Relaxed structures: Fd-3m ZrW2(110) on C2/m Al2O3(100)

2 cells of ZrW2(110) on 5 of Al2O3(100), with [1-10] along [001]; the film is strained by +4.3% and −4.6% in the plane and +0.8% along its normal. The learned potential PET-MAD placed the film on the substrate, for up to three pairs of terminations. DFT then relaxed up to 6 Å on each side of the interface, with the rest of the substrate held and the rest of the film rigid, and the same atoms of each slab alone.

The interface (80 Al, 120 O, 40 W and 20 Zr atoms), relaxed in r2SCAN+rVV10:
260
Lattice="0 5.6097 0 -14.5143 0 0 0 0 50.4" pbc="T T F"
O -13.062 1.139 7.628
O -10.16 1.139 7.628
O -7.257 1.139 7.628
O -4.354 1.139 7.628
O -1.451 1.139 7.628
O -13.063 4.311 7.653
O -10.161 4.311 7.653
O -7.258 4.311 7.653
O -4.355 4.311 7.653
O -1.452 4.311 7.653
Al -11.611 5.534 7.887
Al -8.708 5.534 7.887
Al -5.805 5.534 7.887
Al -2.903 5.534 7.887
Al 0 5.534 7.887
Al -13.062 2.719 8.467
Al -10.159 2.719 8.467
Al -7.256 2.719 8.467
Al -4.354 2.719 8.467
Al -1.451 2.719 8.467
O -11.611 2.703 9.482
O -8.708 2.703 9.482
O -5.805 2.703 9.482
O -2.902 2.703 9.482
O 0.001 2.703 9.482
O -11.611 5.559 9.706
O -8.708 5.559 9.706
O -5.805 5.559 9.706
O -2.902 5.559 9.706
O 0.001 5.559 9.706
Al -13.062 5.522 10.672
Al -10.159 5.522 10.672
Al -7.257 5.522 10.672
Al -4.354 5.522 10.672
Al -1.451 5.522 10.672
Al -11.611 2.798 11.364
Al -8.708 2.798 11.364
Al -5.805 2.798 11.364
Al -2.902 2.798 11.364
Al 0.001 2.798 11.364
O -13.062 3.965 11.456
O -10.159 3.965 11.456
O -7.256 3.965 11.456
O -4.354 3.965 11.456
O -1.451 3.965 11.456
O -13.062 1.454 11.562
O -10.159 1.454 11.562
O -7.256 1.454 11.562
O -4.353 1.454 11.562
O -1.451 1.454 11.562
O -11.611 2.636 13.309
O -8.709 2.636 13.309
O -5.806 2.636 13.309
O -2.903 2.636 13.309
O 0 2.636 13.309
O -11.611 0.106 13.438
O -8.709 0.106 13.438
O -5.806 0.106 13.438
O -2.903 0.106 13.438
O 0 0.106 13.438
Al -13.063 1.284 13.479
Al -10.16 1.284 13.479
Al -7.257 1.284 13.479
Al -4.354 1.284 13.479
Al -1.451 1.284 13.479
Al -11.611 4.162 14.248
Al -8.709 4.162 14.248
Al -5.806 4.162 14.248
Al -2.903 4.162 14.248
Al 0 4.162 14.248
O -13.063 4.113 15.229
O -10.16 4.113 15.229
O -7.257 4.113 15.229
O -4.354 4.113 15.229
O -1.451 4.113 15.229
O -13.063 1.406 15.338
O -10.16 1.406 15.338
O -7.257 1.406 15.338
O -4.354 1.406 15.338
O -1.451 1.406 15.338
Al -11.611 1.357 16.32
Al -8.709 1.357 16.32
Al -5.806 1.357 16.32
Al -2.903 1.357 16.32
Al 0 1.357 16.32
Al -13.063 4.235 17.088
Al -10.16 4.235 17.088
Al -7.257 4.235 17.088
Al -4.354 4.235 17.088
Al -1.451 4.235 17.088
O -11.611 5.413 17.13
O -8.709 5.413 17.13
O -5.806 5.413 17.13
O -2.903 5.413 17.13
O 0 5.413 17.13
O -11.611 2.883 17.258
O -8.709 2.883 17.258
O -5.806 2.883 17.258
O -2.903 2.883 17.258
O 0 2.883 17.258
O -13.063 4.061 19.011
O -10.16 4.061 19.011
O -7.257 4.061 19.011
O -4.354 4.061 19.011
O -1.451 4.061 19.011
O -13.063 1.531 19.139
O -10.16 1.531 19.139
O -7.257 1.531 19.139
O -4.354 1.531 19.139
O -1.451 1.531 19.139
Al -11.611 2.709 19.181
Al -8.709 2.709 19.181
Al -5.806 2.709 19.181
Al -2.903 2.709 19.181
Al 0 2.709 19.181
Al -13.063 5.587 19.949
Al -10.16 5.587 19.949
Al -7.257 5.587 19.949
Al -4.354 5.587 19.949
Al -1.451 5.587 19.949
O -11.611 5.538 20.931
O -8.709 5.538 20.931
O -5.806 5.538 20.931
O -2.903 5.538 20.931
O 0 5.538 20.931
O -11.611 2.831 21.04
O -8.709 2.831 21.04
O -5.806 2.831 21.04
O -2.903 2.831 21.04
O 0 2.831 21.04
Al -13.063 2.782 22.022
Al -10.16 2.782 22.022
Al -7.257 2.782 22.022
Al -4.354 2.782 22.022
Al -1.451 2.782 22.022
Al -11.611 0.05 22.79
Al -8.709 0.05 22.79
Al -5.806 0.05 22.79
Al -2.903 0.05 22.79
Al 0 0.05 22.79
O -13.063 1.228 22.832
O -10.16 1.228 22.832
O -7.257 1.228 22.832
O -4.354 1.228 22.832
O -1.451 1.228 22.832
O -13.063 4.308 22.96
O -10.16 4.308 22.96
O -7.257 4.308 22.96
O -4.354 4.308 22.96
O -1.451 4.308 22.96
O -8.736 5.49 24.739
O -5.822 5.473 24.681
O -2.883 5.476 24.693
O -5.817 2.964 24.767
O -2.877 2.957 24.784
Al -7.269 4.124 24.847
Al -4.338 4.119 24.848
O -14.499 5.49 24.751
O -11.612 5.494 24.764
O -11.619 2.944 24.899
O -14.501 2.952 24.89
O -8.744 2.951 24.869
Al -13.064 4.135 24.931
Al -10.184 4.134 24.917
Al -1.444 4.133 24.901
Al -5.844 1.409 25.548
Al -2.873 1.407 25.58
Al -14.495 1.401 25.723
Al -11.622 1.401 25.748
Al -8.715 1.401 25.699
O -4.371 1.382 26.465
O -7.227 1.383 26.62
O -1.474 1.364 26.636
O -10.158 1.372 26.739
O -7.254 4.232 26.671
O -4.322 4.235 26.676
O -13.062 1.372 26.753
O -13.065 4.241 26.823
O -10.199 4.227 26.831
O -1.477 4.234 26.78
Al -5.793 4.225 27.604
Al -8.669 4.188 27.686
Al -2.935 4.218 27.772
Al -0.033 4.199 27.78
Al -11.636 4.223 27.859
Al -4.401 1.413 28.24
O -5.733 0.124 28.521
Al -1.556 1.4 28.51
O -3.028 2.623 28.527
O -8.569 2.663 28.539
O -5.737 2.71 28.523
O -8.557 0.091 28.559
O -3.04 0.185 28.581
Al -9.956 1.368 28.585
Al -7.118 1.393 28.556
O -0.085 2.637 28.613
O -0.072 0.133 28.654
Al -13.134 1.404 28.686
O -11.674 0.127 28.844
O -11.744 2.733 28.856
W -8.358 0.033 30.824
W -8.384 2.654 30.819
W -0.731 5.481 30.828
W -0.762 2.831 30.862
Zr -5.497 4.086 30.909
Zr -3.358 1.285 31.007
Zr -12.542 4.109 30.96
Zr -11.046 1.307 31.083
W -6.395 1.33 32.085
W -13.667 1.335 32.177
W -9.963 4.144 32.199
W -2.657 4.13 32.165
W -4.554 2.724 33.486
Zr -14.504 4.141 33.546
Zr -7.283 4.138 33.502
W -4.546 5.542 33.481
Zr -9.08 1.334 33.573
Zr -1.778 1.336 33.555
W -11.808 2.746 33.582
W -11.806 5.538 33.58
W -13.611 1.338 34.923
W -6.36 1.334 34.864
W -9.979 4.142 34.93
W -2.732 4.14 34.872
W -8.171 2.739 36.249
W -0.914 2.739 36.249
W -8.17 5.544 36.25
W -0.913 5.544 36.25
Zr -10.89 1.338 36.25
Zr -3.633 1.338 36.25
Zr -12.708 4.142 36.252
Zr -5.451 4.142 36.252
W -13.615 1.339 37.606
W -6.358 1.339 37.606
W -9.984 4.142 37.606
W -2.727 4.142 37.606
W -11.797 2.738 38.949
W -4.54 2.738 38.949
W -11.798 5.542 38.948
W -4.54 5.542 38.948
Zr -9.085 1.335 38.992
Zr -1.828 1.335 38.992
Zr -14.511 4.14 38.993
Zr -7.253 4.14 38.993
W -13.601 1.337 40.318
W -6.344 1.337 40.318
W -9.993 4.141 40.317
W -2.736 4.141 40.317
Zr -10.87 1.336 41.601
Zr -3.613 1.336 41.601
Zr -12.721 4.141 41.602
Zr -5.464 4.141 41.602
W -8.164 2.732 41.731
W -0.907 2.732 41.731
W -8.17 5.537 41.733
W -0.913 5.537 41.733
W -13.517 1.332 42.807
W -6.259 1.332 42.807
W -10.076 4.136 42.806
W -2.819 4.136 42.806

The strained slab of Fd-3m ZrW2(110) alone (40 W and 20 Zr atoms), relaxed in r2SCAN+rVV10:
60
Lattice="0 5.6097 0 -14.5143 0 0 0 0 25.6" pbc="T T F"
Zr -10.88 1.32 6.877
Zr -3.623 1.32 6.877
W -8.2 2.722 6.871
W -0.943 2.722 6.871
Zr -12.779 4.125 6.877
Zr -5.522 4.125 6.877
W -8.201 5.527 6.871
W -0.944 5.527 6.871
W -13.65 1.32 8.073
W -6.393 1.32 8.073
W -10.009 4.125 8.073
W -2.752 4.125 8.073
Zr -9.084 1.32 9.45
Zr -1.827 1.32 9.45
W -11.83 2.722 9.435
W -4.573 2.722 9.435
W -11.83 5.527 9.435
W -4.572 5.527 9.435
Zr -7.318 4.125 9.45
Zr -0.06 4.125 9.45
W -13.634 1.32 10.823
W -6.377 1.32 10.823
W -10.024 4.125 10.823
W -2.767 4.125 10.823
Zr -10.92 1.32 12.162
Zr -3.663 1.32 12.162
W -8.201 2.722 12.161
W -0.944 2.722 12.161
Zr -12.738 4.125 12.164
Zr -5.481 4.125 12.164
W -8.201 5.527 12.162
W -0.944 5.527 12.162
W -13.645 1.321 13.518
W -6.388 1.321 13.518
W -10.014 4.125 13.517
W -2.757 4.125 13.517
Zr -9.115 1.317 14.904
Zr -1.858 1.317 14.904
W -11.827 2.72 14.861
W -4.57 2.72 14.861
Zr -7.284 4.122 14.904
Zr -0.027 4.122 14.904
W -11.828 5.525 14.859
W -4.571 5.525 14.859
W -13.631 1.319 16.23
W -6.374 1.319 16.23
W -10.023 4.124 16.229
W -2.766 4.124 16.229
Zr -10.901 1.318 17.513
Zr -3.643 1.318 17.513
Zr -12.752 4.123 17.514
Zr -5.494 4.123 17.514
W -8.194 2.715 17.642
W -0.937 2.715 17.642
W -8.2 5.52 17.645
W -0.943 5.52 17.645
W -13.547 1.315 18.718
W -6.29 1.315 18.718
W -10.106 4.119 18.718
W -2.849 4.119 18.718

The interface (80 Al, 120 O, 40 W and 20 Zr atoms), relaxed in r2SCAN+rVV10:
260
Lattice="0 5.6097 0 -14.5143 0 0 0 0 50.4" pbc="T T F"
O -13.062 1.139 7.691
O -10.16 1.139 7.691
O -7.257 1.139 7.691
O -4.354 1.139 7.691
O -1.451 1.139 7.691
O -13.063 4.311 7.716
O -10.161 4.311 7.716
O -7.258 4.311 7.716
O -4.355 4.311 7.716
O -1.452 4.311 7.716
Al -11.611 5.534 7.949
Al -8.708 5.534 7.949
Al -5.805 5.534 7.949
Al -2.903 5.534 7.949
Al 0 5.534 7.949
Al -13.062 2.719 8.529
Al -10.159 2.719 8.529
Al -7.256 2.719 8.529
Al -4.354 2.719 8.529
Al -1.451 2.719 8.529
O -11.611 2.703 9.544
O -8.708 2.703 9.544
O -5.805 2.703 9.544
O -2.902 2.703 9.544
O 0.001 2.703 9.544
O -11.611 5.559 9.768
O -8.708 5.559 9.768
O -5.805 5.559 9.768
O -2.902 5.559 9.768
O 0.001 5.559 9.768
Al -13.062 5.522 10.735
Al -10.159 5.522 10.735
Al -7.257 5.522 10.735
Al -4.354 5.522 10.735
Al -1.451 5.522 10.735
Al -11.611 2.798 11.426
Al -8.708 2.798 11.426
Al -5.805 2.798 11.426
Al -2.902 2.798 11.426
Al 0.001 2.798 11.426
O -13.062 3.965 11.518
O -10.159 3.965 11.518
O -7.256 3.965 11.518
O -4.354 3.965 11.518
O -1.451 3.965 11.518
O -13.062 1.454 11.624
O -10.159 1.454 11.624
O -7.256 1.454 11.624
O -4.353 1.454 11.624
O -1.451 1.454 11.624
O -11.611 2.636 13.372
O -8.709 2.636 13.372
O -5.806 2.636 13.372
O -2.903 2.636 13.372
O 0 2.636 13.372
O -11.611 0.106 13.5
O -8.709 0.106 13.5
O -5.806 0.106 13.5
O -2.903 0.106 13.5
O 0 0.106 13.5
Al -13.063 1.284 13.542
Al -10.16 1.284 13.542
Al -7.257 1.284 13.542
Al -4.354 1.284 13.542
Al -1.451 1.284 13.542
Al -11.611 4.162 14.31
Al -8.709 4.162 14.31
Al -5.806 4.162 14.31
Al -2.903 4.162 14.31
Al 0 4.162 14.31
O -13.063 4.113 15.292
O -10.16 4.113 15.292
O -7.257 4.113 15.292
O -4.354 4.113 15.292
O -1.451 4.113 15.292
O -13.063 1.406 15.401
O -10.16 1.406 15.401
O -7.257 1.406 15.401
O -4.354 1.406 15.401
O -1.451 1.406 15.401
Al -11.611 1.357 16.382
Al -8.709 1.357 16.382
Al -5.806 1.357 16.382
Al -2.903 1.357 16.382
Al 0 1.357 16.382
Al -13.063 4.235 17.15
Al -10.16 4.235 17.15
Al -7.257 4.235 17.15
Al -4.354 4.235 17.15
Al -1.451 4.235 17.15
O -11.611 5.413 17.192
O -8.709 5.413 17.192
O -5.806 5.413 17.192
O -2.903 5.413 17.192
O 0 5.413 17.192
O -11.611 2.883 17.32
O -8.709 2.883 17.32
O -5.806 2.883 17.32
O -2.903 2.883 17.32
O 0 2.883 17.32
O -13.063 4.061 19.074
O -10.16 4.061 19.074
O -7.257 4.061 19.074
O -4.354 4.061 19.074
O -1.451 4.061 19.074
O -13.063 1.531 19.202
O -10.16 1.531 19.202
O -7.257 1.531 19.202
O -4.354 1.531 19.202
O -1.451 1.531 19.202
Al -11.611 2.709 19.244
Al -8.709 2.709 19.244
Al -5.806 2.709 19.244
Al -2.903 2.709 19.244
Al 0 2.709 19.244
Al -13.063 5.587 20.012
Al -10.16 5.587 20.012
Al -7.257 5.587 20.012
Al -4.354 5.587 20.012
Al -1.451 5.587 20.012
O -11.611 5.538 20.993
O -8.709 5.538 20.993
O -5.806 5.538 20.993
O -2.903 5.538 20.993
O 0 5.538 20.993
O -11.611 2.831 21.102
O -8.709 2.831 21.102
O -5.806 2.831 21.102
O -2.903 2.831 21.102
O 0 2.831 21.102
Al -13.063 2.782 22.084
Al -10.16 2.782 22.084
Al -7.257 2.782 22.084
Al -4.354 2.782 22.084
Al -1.451 2.782 22.084
Al -11.611 0.05 22.852
Al -8.709 0.05 22.852
Al -5.806 0.05 22.852
Al -2.903 0.05 22.852
Al 0 0.05 22.852
O -13.063 1.228 22.894
O -10.16 1.228 22.894
O -7.257 1.228 22.894
O -4.354 1.228 22.894
O -1.451 1.228 22.894
O -13.063 4.308 23.022
O -10.16 4.308 23.022
O -7.257 4.308 23.022
O -4.354 4.308 23.022
O -1.451 4.308 23.022
O -14.51 5.488 24.798
O -11.611 5.491 24.802
O -8.719 5.485 24.784
O -5.808 5.476 24.757
O -2.893 5.487 24.781
O 0.001 2.95 24.928
O -11.618 2.951 24.926
O -8.718 2.954 24.892
O -5.803 2.964 24.851
O -2.89 2.958 24.904
Al -7.26 4.127 24.935
Al -4.35 4.131 24.936
Al -13.064 4.13 24.964
Al -10.165 4.129 24.954
Al -1.445 4.135 24.956
Al -5.806 1.41 25.634
Al -8.726 1.406 25.715
Al -2.882 1.407 25.718
Al -11.608 1.405 25.764
Al -0.005 1.402 25.761
O -7.237 1.394 26.632
O -4.375 1.357 26.63
O -13.065 1.372 26.744
O -10.149 1.391 26.74
O -1.458 1.357 26.742
O -13.063 4.234 26.845
O -10.159 4.217 26.829
O -7.246 4.24 26.79
O -4.366 4.226 26.79
O -1.45 4.251 26.831
Al -11.606 4.129 27.814
Al -5.806 4.213 27.792
Al -2.919 4.158 27.777
Al -8.692 4.266 27.782
Al -0.005 4.292 27.822
Al -7.202 1.327 28.458
Al -4.407 1.474 28.451
O -2.948 2.591 28.537
O -8.66 0.211 28.569
Al -13.063 1.4 28.616
O -5.829 2.654 28.632
O -11.599 0.067 28.736
O -5.779 0.147 28.663
O -3.015 0.08 28.724
O -0.016 0.213 28.684
Al -10.082 1.437 28.665
Al -1.532 1.357 28.668
O -11.593 2.586 28.651
O -8.602 2.724 28.709
O -0.013 2.734 28.722
W -7.798 2.874 30.749
W -0.246 2.865 30.831
W -11.387 5.545 30.837
W -3.849 5.538 30.751
Zr -14.006 0.032 32.006
Zr -6.732 0.012 32.003
W -9.475 1.386 31.954
W -2.164 1.415 31.95
Zr -12.146 2.769 32.012
Zr -4.908 2.787 32.004
W -9.485 4.211 32.045
W -2.153 4.199 32.041
W -11.278 0.004 33.409
W -4.008 0.004 33.354
W -7.629 2.795 33.356
W -0.361 2.795 33.406
W -13.077 1.399 34.743
W -5.819 1.399 34.7
Zr -10.353 2.803 34.716
Zr -3.117 2.804 34.715
W -13.077 4.204 34.74
W -5.819 4.205 34.705
Zr -8.521 5.605 34.717
Zr -1.286 5.606 34.714
W -7.633 2.801 36.073
W -0.375 2.801 36.073
W -11.263 5.607 36.074
W -4.006 5.607 36.074
W -9.447 1.398 37.428
W -2.19 1.398 37.428
Zr -12.167 2.802 37.428
Zr -4.91 2.802 37.428
W -9.448 4.203 37.427
W -2.191 4.203 37.427
Zr -13.985 5.606 37.429
Zr -6.728 5.606 37.429
W -7.628 2.802 38.77
W -0.371 2.802 38.77
W -11.262 5.607 38.772
W -4.005 5.607 38.772
Zr -10.32 2.799 40.131
Zr -3.063 2.799 40.131
Zr -8.572 5.604 40.132
Zr -1.314 5.604 40.132
W -13.073 1.398 40.16
W -5.816 1.398 40.16
W -13.074 4.202 40.16
W -5.817 4.202 40.16
W -7.635 2.803 41.542
W -0.378 2.803 41.542
W -11.248 5.606 41.548
W -3.991 5.606 41.548
Zr -12.119 2.801 42.65
Zr -4.861 2.801 42.65
Zr -14.022 5.607 42.65
Zr -6.765 5.607 42.65
W -9.442 1.4 42.706
W -2.185 1.4 42.706
W -9.439 4.199 42.709
W -2.182 4.199 42.709

The strained slab of Fd-3m ZrW2(110) alone (40 W and 20 Zr atoms), relaxed in r2SCAN+rVV10:
60
Lattice="0 5.6097 0 -14.5143 0 0 0 0 25.6" pbc="T T F"
W -7.583 2.797 6.866
W -0.326 2.798 6.866
W -11.328 5.604 6.866
W -4.071 5.604 6.866
W -9.456 1.396 7.986
W -2.199 1.397 7.986
W -9.455 4.201 7.987
W -2.198 4.202 7.987
Zr -12.165 2.799 8.055
Zr -4.908 2.799 8.055
Zr -14.002 5.604 8.055
Zr -6.745 5.604 8.055
W -7.633 2.799 9.364
W -0.376 2.799 9.364
W -11.278 5.604 9.364
W -4.021 5.604 9.364
W -13.084 1.397 10.743
W -5.827 1.397 10.743
Zr -10.366 2.799 10.716
Zr -3.109 2.799 10.716
W -13.084 4.202 10.743
W -5.827 4.202 10.743
Zr -8.545 5.604 10.717
Zr -1.288 5.604 10.717
W -7.64 2.799 12.082
W -0.383 2.799 12.082
W -11.271 5.605 12.083
W -4.014 5.605 12.083
W -9.455 1.395 13.437
W -2.198 1.395 13.437
Zr -12.175 2.799 13.437
Zr -4.918 2.799 13.437
W -9.456 4.2 13.436
W -2.199 4.2 13.436
Zr -13.993 5.603 13.438
Zr -6.736 5.603 13.438
W -7.636 2.8 14.779
W -0.379 2.8 14.779
W -11.27 5.604 14.781
W -4.013 5.604 14.781
Zr -10.328 2.796 16.14
Zr -3.071 2.796 16.14
Zr -8.579 5.601 16.14
Zr -1.322 5.601 16.14
W -13.081 1.395 16.169
W -5.824 1.395 16.169
W -13.082 4.199 16.169
W -5.825 4.199 16.169
W -7.643 2.8 17.551
W -0.385 2.8 17.551
W -11.256 5.603 17.557
W -3.999 5.603 17.557
W -9.45 1.397 18.715
W -2.193 1.397 18.715
Zr -12.127 2.798 18.659
Zr -4.869 2.798 18.659
W -9.447 4.196 18.718
W -2.19 4.196 18.718
Zr -14.03 5.604 18.659
Zr -6.773 5.604 18.659

The interface (80 Al, 120 O, 40 W and 20 Zr atoms), relaxed in r2SCAN+rVV10:
260
Lattice="0 5.6097 0 -14.5143 0 0 0 0 50.4" pbc="T T F"
O -13.062 1.139 7.232
O -10.16 1.139 7.232
O -7.257 1.139 7.232
O -4.354 1.139 7.232
O -1.451 1.139 7.232
O -13.063 4.311 7.256
O -10.161 4.311 7.256
O -7.258 4.311 7.256
O -4.355 4.311 7.256
O -1.452 4.311 7.256
Al -11.611 5.534 7.49
Al -8.708 5.534 7.49
Al -5.805 5.534 7.49
Al -2.903 5.534 7.49
Al 0 5.534 7.49
Al -13.062 2.719 8.07
Al -10.159 2.719 8.07
Al -7.256 2.719 8.07
Al -4.354 2.719 8.07
Al -1.451 2.719 8.07
O -11.611 2.703 9.085
O -8.708 2.703 9.085
O -5.805 2.703 9.085
O -2.902 2.703 9.085
O 0.001 2.703 9.085
O -11.611 5.559 9.309
O -8.708 5.559 9.309
O -5.805 5.559 9.309
O -2.902 5.559 9.309
O 0.001 5.559 9.309
Al -13.062 5.522 10.276
Al -10.159 5.522 10.276
Al -7.257 5.522 10.276
Al -4.354 5.522 10.276
Al -1.451 5.522 10.276
Al -11.611 2.798 10.967
Al -8.708 2.798 10.967
Al -5.805 2.798 10.967
Al -2.902 2.798 10.967
Al 0.001 2.798 10.967
O -13.062 3.965 11.059
O -10.159 3.965 11.059
O -7.256 3.965 11.059
O -4.354 3.965 11.059
O -1.451 3.965 11.059
O -13.062 1.454 11.165
O -10.159 1.454 11.165
O -7.256 1.454 11.165
O -4.353 1.454 11.165
O -1.451 1.454 11.165
O -11.611 2.636 12.913
O -8.709 2.636 12.913
O -5.806 2.636 12.913
O -2.903 2.636 12.913
O 0 2.636 12.913
O -11.611 0.106 13.041
O -8.709 0.106 13.041
O -5.806 0.106 13.041
O -2.903 0.106 13.041
O 0 0.106 13.041
Al -13.063 1.284 13.083
Al -10.16 1.284 13.083
Al -7.257 1.284 13.083
Al -4.354 1.284 13.083
Al -1.451 1.284 13.083
Al -11.611 4.162 13.851
Al -8.709 4.162 13.851
Al -5.806 4.162 13.851
Al -2.903 4.162 13.851
Al 0 4.162 13.851
O -13.063 4.113 14.833
O -10.16 4.113 14.833
O -7.257 4.113 14.833
O -4.354 4.113 14.833
O -1.451 4.113 14.833
O -13.063 1.406 14.941
O -10.16 1.406 14.941
O -7.257 1.406 14.941
O -4.354 1.406 14.941
O -1.451 1.406 14.941
Al -11.611 1.357 15.923
Al -8.709 1.357 15.923
Al -5.806 1.357 15.923
Al -2.903 1.357 15.923
Al 0 1.357 15.923
Al -13.063 4.235 16.691
Al -10.16 4.235 16.691
Al -7.257 4.235 16.691
Al -4.354 4.235 16.691
Al -1.451 4.235 16.691
O -11.611 5.413 16.733
O -8.709 5.413 16.733
O -5.806 5.413 16.733
O -2.903 5.413 16.733
O 0 5.413 16.733
O -11.611 2.883 16.861
O -8.709 2.883 16.861
O -5.806 2.883 16.861
O -2.903 2.883 16.861
O 0 2.883 16.861
O -13.063 4.061 18.615
O -10.16 4.061 18.615
O -7.257 4.061 18.615
O -4.354 4.061 18.615
O -1.451 4.061 18.615
O -13.063 1.531 18.743
O -10.16 1.531 18.743
O -7.257 1.531 18.743
O -4.354 1.531 18.743
O -1.451 1.531 18.743
Al -11.611 2.709 18.785
Al -8.709 2.709 18.785
Al -5.806 2.709 18.785
Al -2.903 2.709 18.785
Al 0 2.709 18.785
Al -13.063 5.587 19.553
Al -10.16 5.587 19.553
Al -7.257 5.587 19.553
Al -4.354 5.587 19.553
Al -1.451 5.587 19.553
O -11.611 5.538 20.534
O -8.709 5.538 20.534
O -5.806 5.538 20.534
O -2.903 5.538 20.534
O 0 5.538 20.534
O -11.611 2.831 20.643
O -8.709 2.831 20.643
O -5.806 2.831 20.643
O -2.903 2.831 20.643
O 0 2.831 20.643
Al -13.063 2.782 21.625
Al -10.16 2.782 21.625
Al -7.257 2.782 21.625
Al -4.354 2.782 21.625
Al -1.451 2.782 21.625
Al -11.611 0.05 22.393
Al -8.709 0.05 22.393
Al -5.806 0.05 22.393
Al -2.903 0.05 22.393
Al 0 0.05 22.393
O -13.063 1.228 22.435
O -10.16 1.228 22.435
O -7.257 1.228 22.435
O -4.354 1.228 22.435
O -1.451 1.228 22.435
O -13.063 4.308 22.563
O -10.16 4.308 22.563
O -7.257 4.308 22.563
O -4.354 4.308 22.563
O -1.451 4.308 22.563
O -11.608 5.484 24.304
O -8.701 5.495 24.326
O -5.804 5.483 24.327
O -2.904 5.479 24.324
O -0.001 5.48 24.329
O -2.901 2.941 24.445
O -11.608 2.965 24.405
O -8.703 2.966 24.435
O -5.799 2.96 24.46
O -0.002 2.957 24.476
Al -13.053 4.132 24.484
Al -10.158 4.138 24.492
Al -7.258 4.136 24.49
Al -4.343 4.128 24.496
Al -1.46 4.128 24.496
Al -11.604 1.414 25.198
Al -8.697 1.419 25.254
Al -5.807 1.4 25.257
Al -2.897 1.394 25.27
Al -0.007 1.394 25.273
O -4.358 1.344 26.239
O -13.033 1.355 26.201
O -10.173 1.409 26.194
O -7.249 1.396 26.247
O -1.455 1.33 26.261
O -13.022 4.234 26.349
O -7.262 4.244 26.36
O -4.331 4.229 26.372
O -1.478 4.235 26.366
O -10.169 4.269 26.354
Al -14.506 4.128 27.267
Al -5.8 4.135 27.303
Al -2.899 4.211 27.413
Al -11.595 4.253 27.383
Al -8.72 4.29 27.356
Al -12.998 1.474 28.028
Al -10.15 1.474 28.033
Al -4.313 1.407 28.08
Al -7.339 1.512 28.122
O -14.496 2.583 28.089
O -14.451 0.067 28.186
O -5.828 0.079 28.232
O -8.743 0.246 28.176
Al -1.468 1.416 28.155
O -5.779 2.608 28.21
O -2.906 2.631 28.202
O -11.597 2.683 28.224
O -8.747 2.727 28.176
O -2.919 0.145 28.307
O -11.566 0.187 28.284
W -6.221 5.346 30.233
W -13.864 5.401 30.157
W -8.171 1.096 31.368
Zr -12.796 2.501 31.413
Zr -5.511 2.508 31.381
W -8.18 3.869 31.412
Zr -10.942 5.319 31.406
Zr -3.622 5.355 31.395
W -0.943 1.164 31.48
W -0.931 3.891 31.497
W -9.973 2.495 32.608
W -2.757 2.535 32.668
W -13.609 5.315 32.789
W -6.37 5.313 32.777
W -11.778 1.122 34.052
W -4.539 1.128 34.068
Zr -7.287 2.506 34.065
Zr -0.019 2.514 34.108
W -11.777 3.893 34.055
W -4.537 3.913 34.073
Zr -9.093 5.302 34.052
Zr -1.83 5.316 34.093
W -9.984 2.509 35.426
W -2.738 2.513 35.441
W -13.596 5.316 35.441
W -6.352 5.317 35.438
W -8.171 1.107 36.785
W -0.913 1.107 36.785
Zr -12.707 2.51 36.788
Zr -5.45 2.51 36.788
W -8.17 3.912 36.785
W -0.913 3.912 36.785
Zr -10.889 5.315 36.786
Zr -3.632 5.315 36.786
W -9.975 2.51 38.126
W -2.718 2.51 38.126
W -13.61 5.316 38.128
W -6.353 5.316 38.128
W -11.776 1.119 39.49
W -4.519 1.119 39.49
Zr -7.287 2.507 39.507
Zr -0.03 2.507 39.507
W -11.776 3.897 39.488
W -4.519 3.897 39.488
Zr -9.087 5.311 39.517
Zr -1.83 5.311 39.517
W -13.618 5.316 40.787
W -6.361 5.316 40.787
W -9.98 2.507 40.931
W -2.723 2.507 40.931
Zr -12.767 2.509 42.076
Zr -5.51 2.509 42.076
Zr -10.927 5.315 42.063
Zr -3.67 5.315 42.063
W -8.18 1.148 42.189
W -0.923 1.148 42.189
W -8.183 3.868 42.181
W -0.926 3.868 42.181
W -13.652 5.315 43.26
W -6.394 5.315 43.26

The strained slab of Fd-3m ZrW2(110) alone (40 W and 20 Zr atoms), relaxed in r2SCAN+rVV10:
60
Lattice="0 5.6097 0 -14.5143 0 0 0 0 26.88" pbc="T T F"
W -13.608 5.302 6.931
W -6.351 5.302 6.931
W -8.185 1.122 8.053
W -0.928 1.122 8.054
Zr -12.746 2.498 8.102
Zr -5.489 2.498 8.102
W -8.185 3.873 8.055
W -0.927 3.873 8.054
Zr -10.885 5.303 8.077
Zr -3.628 5.303 8.077
W -9.951 2.497 9.316
W -2.694 2.497 9.316
W -13.608 5.303 9.415
W -6.351 5.303 9.415
W -11.771 1.105 10.732
W -4.513 1.105 10.732
Zr -7.26 2.497 10.731
Zr -0.003 2.498 10.731
W -11.771 3.89 10.732
W -4.514 3.89 10.732
Zr -9.066 5.302 10.721
Zr -1.809 5.302 10.721
W -9.964 2.497 12.091
W -2.707 2.497 12.091
W -13.585 5.302 12.097
W -6.328 5.302 12.097
W -8.146 1.094 13.441
W -0.888 1.094 13.441
Zr -12.683 2.497 13.444
Zr -5.425 2.497 13.444
W -8.145 3.899 13.442
W -0.888 3.899 13.442
Zr -10.865 5.303 13.442
Zr -3.607 5.303 13.442
W -9.95 2.498 14.782
W -2.693 2.498 14.782
W -13.585 5.303 14.784
W -6.328 5.303 14.784
W -11.751 1.107 16.146
W -4.494 1.107 16.146
W -11.751 3.884 16.144
W -4.494 3.884 16.144
Zr -7.262 2.495 16.163
Zr -0.005 2.495 16.163
Zr -9.062 5.298 16.173
Zr -1.805 5.298 16.173
W -13.593 5.303 17.444
W -6.336 5.303 17.444
W -9.955 2.495 17.587
W -2.698 2.495 17.587
Zr -12.742 2.496 18.732
Zr -5.485 2.496 18.732
Zr -10.902 5.303 18.719
Zr -3.645 5.303 18.719
W -8.155 1.135 18.846
W -0.898 1.135 18.846
W -8.158 3.856 18.837
W -0.901 3.856 18.837
W -13.627 5.303 19.916
W -6.37 5.303 19.916
